Relaxed structures: R-3m LiPb(11-20) on I41/amd Mg2NF(001)

6 cells of LiPb(11-20) on 6 of Mg2NF(001), with [1-100] along [100]; the film is strained by +1.9% and −3.5% in the plane and +0.9% along its normal. The learned potential PET-MAD placed the film on the substrate, for up to three pairs of terminations. DFT then relaxed up to 6 Å on each side of the interface, with the rest of the substrate held and the rest of the film rigid, and the same atoms of each slab alone.

The interface (48 F, 30 Li, 96 Mg, 48 N and 30 Pb atoms), relaxed in r2SCAN+rVV10:
252
Lattice="8.3123 0 0 0 12.4684 0 0 0 44.8" pbc="T T F"
Mg 2.074 2.078 6.999
Mg 6.23 2.078 6.999
Mg 2.074 6.234 6.999
Mg 6.23 6.234 6.999
Mg 2.074 10.39 6.999
Mg 6.23 10.39 6.999
F 4.154 2.078 7.06
F 8.31 2.078 7.06
F 4.154 6.234 7.06
F 8.31 6.234 7.06
F 4.154 10.39 7.06
F 8.31 10.39 7.06
N 2.074 0 7.329
N 6.23 0 7.329
N 2.074 4.156 7.329
N 6.23 4.156 7.329
N 2.074 8.312 7.329
N 6.23 8.312 7.329
Mg 4.153 4.154 7.587
Mg 8.309 4.154 7.587
Mg 4.153 8.31 7.587
Mg 8.309 8.31 7.587
Mg 4.153 12.466 7.587
Mg 8.309 12.466 7.587
Mg 2.076 -0.001 9.426
Mg 6.232 -0.001 9.426
Mg 2.076 4.155 9.426
Mg 6.232 4.155 9.426
Mg 2.076 8.312 9.426
Mg 6.232 8.312 9.426
N 4.155 0 9.802
N 8.311 0 9.802
N 4.155 4.156 9.802
N 8.311 4.156 9.802
N 4.155 8.312 9.802
N 8.311 8.312 9.802
F 2.077 2.077 9.859
F 6.233 2.077 9.859
F 2.077 6.233 9.859
F 6.233 6.233 9.859
F 2.077 10.389 9.859
F 6.233 10.389 9.859
Mg 4.154 2.077 10.191
Mg 8.31 2.077 10.191
Mg 4.154 6.234 10.191
Mg 8.31 6.234 10.191
Mg 4.154 10.39 10.191
Mg 8.31 10.39 10.191
Mg 0 0 11.933
Mg 4.156 0 11.933
Mg 0 4.156 11.933
Mg 4.156 4.156 11.933
Mg 0 8.312 11.933
Mg 4.156 8.312 11.933
F 2.078 0 12.302
F 6.234 0 12.302
N 0 2.078 12.302
N 4.156 2.078 12.302
F 2.078 4.156 12.302
F 6.234 4.156 12.302
N 0 6.234 12.302
N 4.156 6.234 12.302
F 2.078 8.312 12.302
F 6.234 8.312 12.302
N 0 10.39 12.302
N 4.156 10.39 12.302
Mg 2.078 2.078 12.671
Mg 6.234 2.078 12.671
Mg 2.078 6.234 12.671
Mg 6.234 6.234 12.671
Mg 2.078 10.39 12.671
Mg 6.234 10.39 12.671
Mg 0 2.078 14.43
Mg 4.156 2.078 14.43
Mg 0 6.234 14.43
Mg 4.156 6.234 14.43
Mg 0 10.39 14.43
Mg 4.156 10.39 14.43
F 0 0 14.799
F 4.156 0 14.799
N 2.078 2.078 14.799
N 6.234 2.078 14.799
F 0 4.156 14.799
F 4.156 4.156 14.799
N 2.078 6.234 14.799
N 6.234 6.234 14.799
F 0 8.312 14.799
F 4.156 8.312 14.799
N 2.078 10.39 14.799
N 6.234 10.39 14.799
Mg 2.078 0 15.167
Mg 6.234 0 15.167
Mg 2.078 4.156 15.167
Mg 6.234 4.156 15.167
Mg 2.078 8.312 15.167
Mg 6.234 8.312 15.167
Mg 2.078 2.078 16.927
Mg 6.234 2.078 16.927
Mg 2.078 6.234 16.927
Mg 6.234 6.234 16.927
Mg 2.078 10.39 16.927
Mg 6.234 10.39 16.927
N 2.078 0 17.295
N 6.234 0 17.295
F 0 2.078 17.295
F 4.156 2.078 17.295
N 2.078 4.156 17.295
N 6.234 4.156 17.295
F 0 6.234 17.295
F 4.156 6.234 17.295
N 2.078 8.312 17.295
N 6.234 8.312 17.295
F 0 10.39 17.295
F 4.156 10.39 17.295
Mg 0 0 17.664
Mg 4.156 0 17.664
Mg 0 4.156 17.664
Mg 4.156 4.156 17.664
Mg 0 8.312 17.664
Mg 4.156 8.312 17.664
Mg 2.078 0 19.423
Mg 6.234 0 19.423
Mg 2.078 4.156 19.423
Mg 6.234 4.156 19.423
Mg 2.078 8.312 19.423
Mg 6.234 8.312 19.423
N 0 0 19.792
N 4.156 0 19.792
F 2.078 2.078 19.792
F 6.234 2.078 19.792
N 0 4.156 19.792
N 4.156 4.156 19.792
F 2.078 6.234 19.792
F 6.234 6.234 19.792
N 0 8.312 19.792
N 4.156 8.312 19.792
F 2.078 10.39 19.792
F 6.234 10.39 19.792
Mg 0 2.078 20.161
Mg 4.156 2.078 20.161
Mg 0 6.234 20.161
Mg 4.156 6.234 20.161
Mg 0 10.39 20.161
Mg 4.156 10.39 20.161
Mg 4.15 4.155 21.946
Mg 0.013 8.322 21.928
Mg 4.143 8.316 21.944
Mg 0.004 12.462 21.929
Mg 4.162 12.464 21.944
Mg 8.305 4.152 21.971
F 6.234 8.315 22.209
N 4.172 2.082 22.275
N 8.296 2.063 22.278
F 2.069 4.161 22.29
N 4.138 6.231 22.292
N 8.304 6.248 22.271
N 0.029 10.391 22.296
N 4.15 10.388 22.264
F 6.239 12.457 22.298
F 2.082 0 22.382
F 2.076 8.304 22.432
F 6.226 4.163 22.532
Mg 2.078 2.086 22.61
Mg 6.212 6.288 22.609
Mg 6.255 10.377 22.624
Mg 6.234 2.032 22.66
Mg 2.07 6.221 22.659
Mg 2.087 10.393 22.671
Mg 4.149 2.076 24.441
Mg 8.287 6.259 24.385
Mg 4.202 10.385 24.389
Mg 0.001 2.062 24.451
F 8.279 4.161 24.456
Mg 4.128 6.241 24.472
Mg 0.007 10.39 24.498
F 4.18 0.004 24.558
F 4.152 4.173 24.625
F 4.132 8.295 24.559
N 2.075 2.08 24.697
N 6.226 6.276 24.747
F 0.041 8.317 24.693
N 6.241 10.362 24.72
F 0.011 12.464 24.741
N 6.232 2.074 24.857
Mg 6.236 4.178 24.852
N 2.019 6.204 24.864
N 2.144 10.424 24.863
Mg 2.097 0.047 24.991
Mg 2.043 4.092 25.114
Mg 2.109 8.328 25.103
Mg 6.24 8.346 25.15
Mg 6.228 12.404 25.153
Li 1.447 6.205 26.836
Li 6.093 2.199 26.903
Li 2.612 10.51 26.89
Pb 6.133 6.045 27.452
Pb 3.074 1.642 27.669
Pb 0.517 3.591 27.947
Li 0.421 0.499 28.041
Pb 3.389 7.749 28.028
Pb 0.173 9.878 28.05
Li 3.585 4.579 28.066
Pb 5.916 11.868 28.128
Li 5.914 8.913 28.222
Pb 1.733 5.605 30.193
Pb 7.387 7.486 30.213
Pb 7.18 1.471 30.297
Pb 1.71 11.626 30.278
Li 1.696 2.272 30.398
Pb 4.515 3.27 30.364
Li 7.231 4.477 30.377
Li 4.559 6.482 30.435
Li 1.691 8.62 30.442
Pb 4.383 9.782 30.378
Li 4.378 0.313 30.47
Li 7.176 10.614 30.538
Li 0.47 0.544 32.885
Pb 3.24 1.584 32.885
Li 6.011 2.623 32.885
Pb 0.47 3.662 32.885
Li 3.24 4.701 32.885
Pb 6.011 5.74 32.885
Li 0.47 6.779 32.885
Pb 3.24 7.818 32.885
Li 6.011 8.857 32.885
Pb 0.47 9.896 32.885
Li 3.24 10.935 32.885
Pb 6.011 11.974 32.885
Li 4.627 0.554 35.339
Li 1.856 2.632 35.339
Li 7.398 4.71 35.339
Li 4.627 6.788 35.339
Li 1.856 8.866 35.339
Li 7.398 10.944 35.339
Pb 7.4 1.593 35.427
Pb 4.629 3.671 35.427
Pb 1.858 5.75 35.427
Pb 7.4 7.828 35.427
Pb 4.629 9.906 35.427
Pb 1.858 11.984 35.427
Li 0.464 0.55 37.891
Pb 3.233 1.589 37.88
Li 6.006 2.628 37.891
Pb 0.462 3.667 37.88
Li 3.235 4.706 37.891
Pb 6.004 5.746 37.88
Li 0.464 6.784 37.891
Pb 3.233 7.824 37.88
Li 6.006 8.862 37.891
Pb 0.462 9.902 37.88
Li 3.235 10.94 37.891
Pb 6.004 11.98 37.88

The strained slab of R-3m LiPb(11-20) alone (30 Li and 30 Pb atoms), relaxed in r2SCAN+rVV10:
60
Lattice="8.3123 0 0 0 12.4684 0 0 0 23.04" pbc="T T F"
Li 0.375 0.365 6.472
Pb 3.164 1.413 6.52
Li 5.914 2.447 6.484
Pb 0.381 3.51 6.522
Li 3.149 4.523 6.474
Pb 5.94 5.565 6.524
Li 0.375 6.604 6.481
Pb 3.151 7.676 6.527
Li 5.918 8.677 6.46
Pb 0.394 9.72 6.518
Li 3.137 10.769 6.477
Pb 5.921 11.822 6.525
Pb 7.499 1.721 8.968
Pb 4.723 3.816 8.974
Pb 1.958 5.881 8.968
Pb 7.489 7.969 8.969
Pb 4.726 10.032 8.962
Pb 1.952 12.13 8.974
Li 4.755 0.731 9.068
Li 1.986 2.801 9.06
Li 7.53 4.886 9.069
Li 4.756 6.954 9.062
Li 1.98 9.044 9.07
Li 7.528 11.109 9.061
Li 0.436 0.466 11.529
Pb 3.207 1.505 11.529
Li 5.978 2.544 11.529
Pb 0.436 3.583 11.529
Li 3.207 4.622 11.529
Pb 5.978 5.661 11.529
Li 0.436 6.7 11.529
Pb 3.207 7.739 11.529
Li 5.978 8.778 11.529
Pb 0.436 9.817 11.529
Li 3.207 10.856 11.529
Pb 5.978 11.895 11.529
Li 4.593 0.475 13.982
Li 1.823 2.553 13.982
Li 7.364 4.631 13.982
Li 4.593 6.709 13.982
Li 1.823 8.787 13.982
Li 7.364 10.865 13.982
Pb 7.366 1.515 14.07
Pb 4.596 3.593 14.07
Pb 1.825 5.671 14.07
Pb 7.366 7.749 14.07
Pb 4.596 9.827 14.07
Pb 1.825 11.905 14.07
Li 0.431 0.471 16.534
Pb 3.2 1.511 16.524
Li 5.972 2.549 16.534
Pb 0.429 3.589 16.524
Li 3.202 4.627 16.534
Pb 5.97 5.667 16.524
Li 0.431 6.705 16.534
Pb 3.2 7.745 16.524
Li 5.972 8.783 16.534
Pb 0.429 9.823 16.524
Li 3.202 10.861 16.534
Pb 5.97 11.901 16.524
